Relaxed surfaces of Mg4MnTe5 (I-4)

Miller indices refer to the conventional cell with roughly a = 10.1 Å, c = 6.4 Å. A slab's termination, or an adsorbate's site, needn't be the most stable one. Unless it was free, the lattice is the bulk crystal's, which may come from another functional.

A (132) slab (20 Mg, 5 Mn and 25 Te atoms, net moment 25 μB), relaxed in r2SCAN+rVV10 with the first 10 atoms held:
50
Lattice="7.8537 0 0 -2.6162 18.5119 0 0 0 23.4558" pbc="T T F"
Mg 7.846 0 11.733
Te 2.617 0.925 11.725
Mg 2.612 3.708 11.719
Te 5.252 4.607 11.695
Mg 5.239 7.394 11.727
Mg 0.01 11.11 11.721
Te 2.626 12.071 11.727
Mn 2.619 14.809 11.725
Te 5.199 15.723 11.718
Te 0.015 8.321 11.761
Te 2.748 0.828 6.993
Te 5.39 4.517 7.034
Te 0.129 8.287 7.021
Te 2.686 11.94 7.011
Te 5.339 15.656 7.004
Mg 2.989 3.433 7.708
Mg 5.618 7.138 7.705
Mn 0.368 10.845 7.734
Mg 2.964 14.552 7.717
Mg -2.266 18.272 7.684
Mg 3.904 0.03 9.373
Mn 6.499 3.737 9.38
Mg 1.273 7.426 9.389
Mg 3.88 11.129 9.37
Mg -1.35 14.829 9.37
Te 6.529 0.991 9.478
Te 1.246 4.628 9.462
Te 3.908 8.339 9.476
Te -1.327 12.034 9.456
Te 1.29 15.748 9.529
Te 1.299 15.741 13.929
Te 6.527 0.936 14
Te 1.289 4.695 13.97
Te 3.863 8.328 13.973
Te -1.326 12.047 13.98
Mg 3.885 0.02 14.079
Mg 6.518 3.729 14.075
Mn 1.261 7.441 14.073
Mg 3.893 11.126 14.08
Mg -1.344 14.842 14.063
Mg 5.596 7.139 15.741
Mg 0.385 10.839 15.748
Mg 2.99 14.56 15.736
Mn -2.248 18.252 15.717
Mg 2.957 3.458 15.764
Te 2.688 0.834 16.436
Te 5.352 4.534 16.448
Te 0.146 8.217 16.416
Te 5.362 15.696 16.431
Te 2.753 11.955 16.458

A (210) slab (20 Mg, 5 Mn and 25 Te atoms, net moment 25 μB), relaxed in r2SCAN+rVV10:
50
Lattice="6.4135 0 0 0 22.6708 0 0 0 23.4463" pbc="T T F"
Te 4.852 0 6.993
Te 4.906 4.547 7.014
Te 4.825 9.099 7.003
Te 4.832 13.562 7.017
Te 4.858 18.133 7.001
Mg 3.567 2.284 7.699
Mg 3.554 6.799 7.702
Mn 3.564 11.329 7.732
Mg 3.541 15.86 7.685
Mg 3.546 20.403 7.707
Mg 6.271 0.009 9.363
Te 1.448 2.312 9.446
Mn 6.251 4.538 9.365
Mg 6.27 9.067 9.362
Mg 6.266 13.583 9.383
Mg 6.261 18.142 9.383
Te 1.446 6.764 9.458
Te 1.497 11.327 9.458
Te 1.465 15.864 9.474
Te 1.487 20.409 9.519
Mg 3.075 2.269 11.705
Te 4.742 4.527 11.683
Mg 3.091 6.793 11.71
Te 4.724 9.068 11.723
Mg 3.091 11.344 11.737
Mg 3.075 15.867 11.741
Te 4.692 18.161 11.736
Mn 3.104 20.404 11.723
Te 4.692 22.646 11.711
Te 4.742 13.609 11.763
Te 1.487 20.399 13.928
Te 1.465 2.272 13.972
Te 1.497 6.809 13.988
Te 1.446 11.373 13.988
Te 1.448 15.825 14
Mg 6.266 4.553 14.064
Mg 6.27 9.069 14.085
Mn 6.251 13.599 14.081
Mg 6.271 18.128 14.083
Mg 6.261 22.665 14.063
Mn 3.564 6.807 15.714
Mg 3.554 11.338 15.744
Mg 3.567 15.852 15.747
Mg 3.546 20.405 15.74
Mg 3.541 2.276 15.761
Te 4.858 0.004 16.446
Te 4.832 4.575 16.429
Te 4.825 9.038 16.444
Te 4.906 13.59 16.432
Te 4.852 18.136 16.453

A (310) slab (32 Mg, 8 Mn and 40 Te atoms, net moment 40 μB), relaxed in r2SCAN+rVV10 with the first 30 atoms held:
80
Lattice="12.8271 0 0 3.2068 16.0307 0 0 0 27.1446" pbc="T T F"
Te 4.784 4.196 11.329
Te 11.197 4.196 11.329
Mg 3.204 1.923 11.669
Mg 9.617 1.923 11.669
Te 8.043 15.72 12.008
Te 14.457 15.72 12.008
Mg 6.417 13.476 12.3
Mg 12.83 13.476 12.3
Te 8.017 11.221 12.621
Te 14.43 11.221 12.621
Mg 6.417 8.967 12.941
Mg 12.83 8.967 12.941
Te 1.63 6.723 13.234
Te 8.043 6.723 13.234
Mg 6.41 4.489 13.572
Mg 12.824 4.489 13.572
Te 1.577 2.216 13.913
Te 7.99 2.216 13.913
Mn 0 0 14.224
Mn 6.414 0 14.224
Te 4.784 13.814 14.535
Te 11.197 13.814 14.535
Mg 3.204 11.542 14.875
Mg 9.617 11.542 14.875
Te 4.837 9.307 15.214
Te 11.25 9.307 15.214
Mg 3.21 7.064 15.507
Mg 9.623 7.064 15.507
Te 4.81 4.809 15.827
Te 11.224 4.809 15.827
Te 8.77 15.045 7.188
Te 14.276 14.926 7.364
Mg 11.584 15.258 7.774
Te 8.209 10.634 7.944
Te 14.693 10.479 8.008
Mn 7.256 13.104 8.326
Te 1.833 6.053 8.625
Te 8.247 6.162 8.599
Mn 13.436 12.717 8.553
Mg 6.896 8.499 8.99
Mg 13.341 8.377 9.052
Te 1.782 1.545 9.3
Te 8.149 1.671 9.311
Mg 6.82 4.062 9.504
Mg 13.333 3.889 9.595
Mg 3.15 15.526 9.602
Mg 9.408 15.754 9.725
Te 4.964 13.267 9.896
Te 11.209 13.277 10.058
Mg 9.612 10.95 10.291
Mg 3.322 10.992 10.313
Te 4.778 8.63 10.735
Te 11.177 8.654 10.724
Mn 3.161 6.401 10.952
Mn 9.591 6.407 10.953
Mg 3.155 2.567 16.224
Mg 9.6 2.578 16.221
Te 4.793 0.279 16.397
Te 11.234 0.3 16.401
Mg 12.946 14.009 16.826
Mg 6.386 14.059 16.864
Te 8.015 11.748 17.133
Te 14.502 11.676 17.249
Mn 6.301 9.431 17.404
Mg 13.308 5.062 17.623
Mn 12.729 9.452 17.574
Mg 6.766 4.954 17.706
Te 8.056 7.349 17.765
Te 1.719 7.443 17.845
Mg 6.907 0.555 18.122
Mg 0.483 0.501 18.189
Te 1.768 2.864 18.589
Te 8.212 2.883 18.61
Mg 10.291 12.254 18.711
Mg 3.995 11.883 18.868
Te 5.01 14.39 19.214
Te 11.555 14.554 19.164
Mg 8.381 9.622 19.413
Te 11.082 9.926 19.802
Te 5.562 9.851 19.926

A (121) slab (12 Mg, 3 Mn and 15 Te atoms, net moment 15 μB), relaxed in r2SCAN+rVV10 with the first 10 atoms held:
30
Lattice="7.8537 0 0 -3.9255 11.3365 0 0 0 24.8844" pbc="T T F"
Te 3.89 7.696 10.862
Mn 1.309 6.801 11.052
Te 1.316 4.119 11.601
Mg 6.554 3.176 11.788
Te 6.559 0.452 12.385
Mg 0.004 10.873 12.537
Te 0.017 8.137 13.063
Mg 5.231 7.26 13.266
Te 5.236 4.534 13.829
Mg 2.611 3.63 14.022
Te 1.348 3.247 6.972
Te 2.731 10.811 7.769
Mn 7.076 2.134 7.876
Te 0.242 7.192 8.594
Mg 0.359 9.909 8.692
Mg 2.503 2.843 9.316
Mg -2.168 6.263 9.317
Te 5.24 3.569 9.384
Te 2.592 0.123 10.225
Mg 3.93 10.426 10.178
Mn -3.874 11.311 14.588
Te 2.757 0.811 14.755
Te 3.789 8.658 15.256
Mg 1.089 7.564 15.596
Mg -0.769 3.672 15.696
Te 1.536 4.923 16.245
Mg 0.94 11.2 16.4
Mg -2.247 10.111 16.697
Te 7.173 1.164 16.946
Te 0 9.071 17.752

A (310) slab (32 Mg, 8 Mn and 40 Te atoms, net moment 40 μB), relaxed in r2SCAN+rVV10 with the first 30 atoms held:
80
Lattice="12.8271 0 0 3.2068 16.0307 0 0 0 27.1446" pbc="T T F"
Mg 3.204 11.542 11.329
Mg 9.617 11.542 11.329
Te 4.837 9.307 11.667
Te 11.25 9.307 11.667
Mg 3.21 7.064 11.96
Mg 9.623 7.064 11.96
Te 4.81 4.809 12.28
Te 11.224 4.809 12.28
Mg 3.21 2.555 12.601
Mg 9.623 2.555 12.601
Te 4.837 0.311 12.894
Te 11.25 0.311 12.894
Mg 6.41 14.107 13.232
Mg 12.824 14.107 13.232
Te 7.99 11.835 13.572
Te 14.404 11.835 13.572
Mn 6.414 9.618 13.883
Mn 12.827 9.618 13.883
Te 1.577 7.402 14.194
Te 7.99 7.402 14.194
Mg 6.41 5.13 14.535
Mg 12.824 5.13 14.535
Te 1.63 2.895 14.873
Te 8.043 2.895 14.873
Mg 6.417 0.652 15.166
Mg 12.83 0.652 15.166
Te 4.81 14.428 15.486
Te 11.224 14.428 15.486
Mg 3.21 12.173 15.807
Mg 9.623 12.173 15.807
Te 11.243 8.781 7.028
Te 11.345 4.177 7.598
Te 4.817 4.176 7.754
Mn 10.257 6.619 7.951
Te 8.308 15.533 8.245
Te 14.674 15.733 8.28
Mg 3.791 1.797 8.55
Mg 10.103 2.022 8.636
Te 8.265 11.243 8.906
Te 14.684 11.19 8.962
Mg 12.718 9.245 9.2
Mg 13.373 13.515 9.228
Mg 6.845 13.492 9.289
Te 8.068 6.705 9.667
Te 1.633 6.826 9.697
Mn 3.193 4.699 9.759
Mg 6.88 9.169 9.846
Mg 6.503 4.445 9.919
Mg 12.703 4.673 9.906
Te 1.63 2.334 10.306
Te 7.982 2.154 10.396
Mn 12.754 0.031 10.61
Mn 9.586 15.954 10.604
Te 11.236 13.809 10.973
Te 4.755 13.884 11.021
Te 4.828 9.913 16.048
Te 11.253 9.882 16.105
Mg 9.576 7.696 16.526
Mg 3.147 7.752 16.512
Te 4.755 5.45 16.72
Te 11.299 5.339 16.892
Mn 9.509 3.101 17.172
Mn 3.26 3.219 17.161
Te 11.099 0.877 17.315
Mg 6.878 14.512 17.292
Te 4.808 0.995 17.442
Mg 12.765 2.917 17.665
Mg 6.885 10.14 17.848
Mg 13.31 10.338 17.899
Mg 12.671 14.47 17.984
Te 8.264 12.424 18.227
Te 14.702 12.6 18.163
Mg 6.877 5.63 18.477
Mg 13.462 5.942 18.64
Te 8.182 7.972 18.867
Te 1.902 8.249 18.929
Mg 7.047 1.023 19.207
Te 1.813 3.611 19.421
Te 8.205 3.506 19.471
Te 11.229 14.846 20.172

A (310) slab (32 Mg, 8 Mn and 40 Te atoms, net moment 38.9 μB), relaxed in r2SCAN+rVV10:
80
Lattice="6.4135 0 0 0 32.0614 0 0 0 27.1446" pbc="T T F"
Te 4.69 27.402 6.975
Te 4.94 22.746 7.573
Te 1.5 6.757 7.756
Mg 3.67 25.158 7.943
Te 1.703 2.042 8.101
Te 4.916 18.253 8.267
Mg 0.459 4.349 8.487
Mg 3.629 20.657 8.64
Te 1.713 29.768 8.765
Te 4.939 13.885 8.931
Mg 6.336 27.619 9.081
Mn 0.369 31.957 9.133
Mn 3.646 16.226 9.365
Mg 6.241 7.372 9.745
Te 1.568 25.384 9.764
Te 4.51 9.426 9.886
Mg 6.374 23.125 9.891
Mg 2.994 7.097 10.023
Mg 3.413 12.006 10.016
Te 4.752 4.879 10.33
Mg 3.077 2.386 10.439
Te 1.565 20.868 10.43
Mg 6.366 18.622 10.6
Te 4.727 0.243 10.872
Te 1.589 16.369 11.087
Mg 3.073 29.932 11.115
Mg 6.292 14.212 11.342
Te 4.789 27.813 11.525
Te 1.386 11.844 11.809
Mn 3.163 25.64 11.949
Mn 6.17 9.677 12.067
Te 4.76 23.421 12.205
Te 1.318 7.38 12.306
Mg 6.294 4.973 12.681
Mg 3.168 21.183 12.704
Te 1.543 2.809 12.784
Te 4.835 18.93 12.931
Mg 6.286 0.51 13.126
Mg 3.15 16.774 13.396
Te 1.555 30.424 13.489
Te 4.762 14.462 13.656
Mg 6.357 28.112 13.749
Mg 3.079 12.314 14.019
Te 1.628 25.956 14.214
Te 4.75 10.016 14.36
Mg 6.375 23.703 14.44
Mg 3.088 7.852 14.463
Te 4.524 5.445 14.839
Te 1.553 21.465 14.94
Mn 2.963 3.147 15.078
Mn 6.37 19.246 15.195
Te 4.593 0.981 15.336
Te 1.582 17.073 15.619
Mg 3.085 30.674 15.803
Mg 6.28 14.954 16.029
Te 4.796 28.517 16.058
Te 1.521 12.581 16.272
Mg 3.16 26.264 16.545
Mg 6.284 10.439 16.706
Te 4.772 24.018 16.715
Te 1.545 7.946 16.815
Mg 0.207 0.819 17.129
Mg 6.2 5.728 17.122
Te 1.303 3.398 17.258
Mg 3.167 21.761 17.253
Mg 3.034 5.452 17.399
Te 4.775 19.502 17.381
Mn 0.44 28.66 17.779
Mn 3.576 12.929 18.011
Mg 3.129 17.267 18.064
Te 1.732 31.001 18.213
Te 4.919 15.118 18.379
Mg 0.423 24.229 18.504
Mg 3.666 8.476 18.658
Te 1.709 26.632 18.878
Te 4.909 10.782 19.044
Mg 0.463 19.728 19.201
Te 4.707 6.068 19.389
Te 1.733 22.14 19.571
Te 1.483 17.483 20.17

A (210) slab (32 Mg, 8 Mn and 40 Te atoms, net moment 40 μB), relaxed in r2SCAN+rVV10 with the first 20 atoms held:
80
Lattice="6.4135 0 0 0 22.6708 0 0 0 30.2476" pbc="T T F"
Te 1.603 2.267 13.99
Mg 0.003 4.544 13.992
Te 1.63 6.807 14.019
Mg 6.41 9.067 14
Te 1.577 11.364 13.985
Mn 0 13.602 13.99
Te 1.577 15.841 13.996
Mg 6.41 18.138 13.98
Te 1.63 20.398 13.961
Mg 0.003 22.661 13.989
Mg 3.204 11.337 16.247
Te 4.837 13.597 16.228
Te 4.837 0.005 16.286
Mg 3.204 2.265 16.268
Te 4.784 4.563 16.252
Mn 3.207 6.801 16.257
Te 4.784 9.039 16.263
Mg 3.21 15.859 16.256
Te 4.81 18.137 16.257
Mg 3.21 20.414 16.259
Te 4.983 0.003 6.99
Te 5.04 4.545 7.012
Te 4.958 9.096 6.992
Te 4.966 13.563 6.998
Te 4.989 18.136 6.983
Mg 3.701 2.286 7.714
Mg 3.694 6.798 7.719
Mn 3.715 11.33 7.745
Mg 3.68 15.861 7.685
Mg 3.68 20.403 7.714
Mg 0.005 9.067 9.338
Mg 0.004 13.585 9.35
Mg 6.412 0.01 9.351
Mn 6.398 4.537 9.354
Mg 6.408 18.143 9.351
Te 1.591 2.309 9.475
Te 1.589 6.763 9.484
Te 1.645 11.327 9.47
Te 1.611 15.866 9.486
Te 1.625 20.411 9.535
Mg 3.224 2.268 11.74
Te 4.87 4.528 11.658
Mg 3.229 6.79 11.748
Te 4.851 9.063 11.683
Te 4.878 13.61 11.719
Te 4.815 18.168 11.684
Te 4.82 22.643 11.687
Mg 3.242 11.343 11.758
Mg 3.226 15.867 11.761
Mn 3.235 20.407 11.752
Mg 0.02 4.537 18.486
Te 1.671 6.794 18.529
Mg 0.035 9.061 18.49
Mg 0.023 13.613 18.5
Mg 0.017 18.135 18.507
Mn 0.028 22.667 18.496
Te 1.609 2.236 18.564
Te 1.644 11.341 18.565
Te 1.663 15.875 18.59
Te 1.614 20.431 18.561
Te 4.832 22.664 20.713
Te 4.818 4.538 20.761
Te 4.852 9.077 20.778
Te 4.796 13.641 20.764
Te 4.797 18.094 20.772
Mg 3.202 2.261 20.896
Mg 3.211 6.819 20.898
Mg 3.212 11.337 20.91
Mn 3.191 15.867 20.894
Mg 3.205 20.394 20.897
Mg 0.474 0.001 22.534
Mn 0.508 9.073 22.502
Mg 0.487 13.606 22.529
Mg 0.494 18.118 22.534
Mg 0.473 4.542 22.563
Te 1.759 6.841 23.249
Te 1.833 15.859 23.236
Te 1.783 2.268 23.265
Te 1.752 11.308 23.256
Te 1.776 20.401 23.257

A (132) slab (32 Mg, 8 Mn and 40 Te atoms, net moment 40 μB), relaxed in r2SCAN+rVV10 with the first 22 atoms held:
80
Lattice="7.8537 0 0 -2.6162 18.5119 0 0 0 30.2577" pbc="T T F"
Te 0.015 8.321 11.761
Te 6.559 0.917 14.028
Mg 6.554 3.705 13.989
Te 1.316 4.667 13.994
Mn 1.309 7.404 13.992
Te 3.89 8.319 13.985
Mg 3.921 11.107 14.001
Te -1.308 12.032 13.992
Mg -1.314 14.816 13.986
Te 1.326 15.715 13.962
Mg 1.314 18.501 13.995
Te 0.017 8.311 16.229
Mn 0 0 16.26
Te 2.58 0.915 16.253
Mg 2.611 3.703 16.268
Te 5.236 4.628 16.26
Mg 5.231 7.411 16.253
Mg 0.004 11.097 16.262
Te 2.633 12.024 16.296
Mg 2.629 14.813 16.256
Te 5.244 15.774 16.261
Te 6.561 0.906 18.497
Te 2.759 0.822 6.986
Te 5.4 4.508 7.025
Te 0.14 8.27 7.031
Te 2.701 11.928 7.001
Te 5.353 15.644 6.993
Mg 3.007 3.421 7.725
Mg 5.63 7.122 7.724
Mn 0.391 10.826 7.745
Mg 2.984 14.536 7.726
Mg -2.246 18.257 7.693
Mg 3.929 0.007 9.349
Mg 3.909 11.103 9.345
Mg -1.321 14.812 9.345
Mn 6.526 3.715 9.354
Mg 1.282 7.417 9.4
Te 6.55 0.972 9.491
Te 1.266 4.618 9.483
Te 3.923 8.317 9.501
Te -1.304 12.018 9.464
Te 1.315 15.728 9.546
Te 2.641 0.904 11.691
Mg 2.621 3.694 11.745
Te 5.273 4.584 11.66
Mg 0.024 11.115 11.746
Te 2.654 12.054 11.69
Te 5.221 15.706 11.683
Mg 5.244 7.372 11.763
Mn 2.638 14.794 11.755
Mg -2.612 18.501 11.758
Mg 6.562 3.697 18.504
Mg 1.338 7.401 18.495
Mn 3.951 11.088 18.493
Mg -1.302 14.792 18.505
Mg 1.306 18.504 18.494
Te 1.35 4.607 18.597
Te 3.967 8.349 18.567
Te -1.319 11.996 18.555
Te 1.331 15.715 18.56
Te 2.637 12.019 20.709
Te 2.609 0.974 20.754
Te 5.196 4.61 20.766
Te 0.012 8.328 20.768
Te 5.24 15.733 20.778
Mg 7.834 0.016 20.866
Mn 2.599 3.717 20.897
Mg 5.235 7.404 20.911
Mg -0.002 11.121 20.893
Mg 2.604 14.805 20.903
Mg 6.929 3.419 22.532
Mg 1.72 7.119 22.539
Mg 4.319 10.844 22.529
Mn -0.922 14.539 22.5
Mg 1.662 18.251 22.549
Te 6.672 0.815 23.239
Te 1.471 4.503 23.228
Te -1.17 11.989 23.24
Te 1.392 15.633 23.244
Te 4.079 8.243 23.272
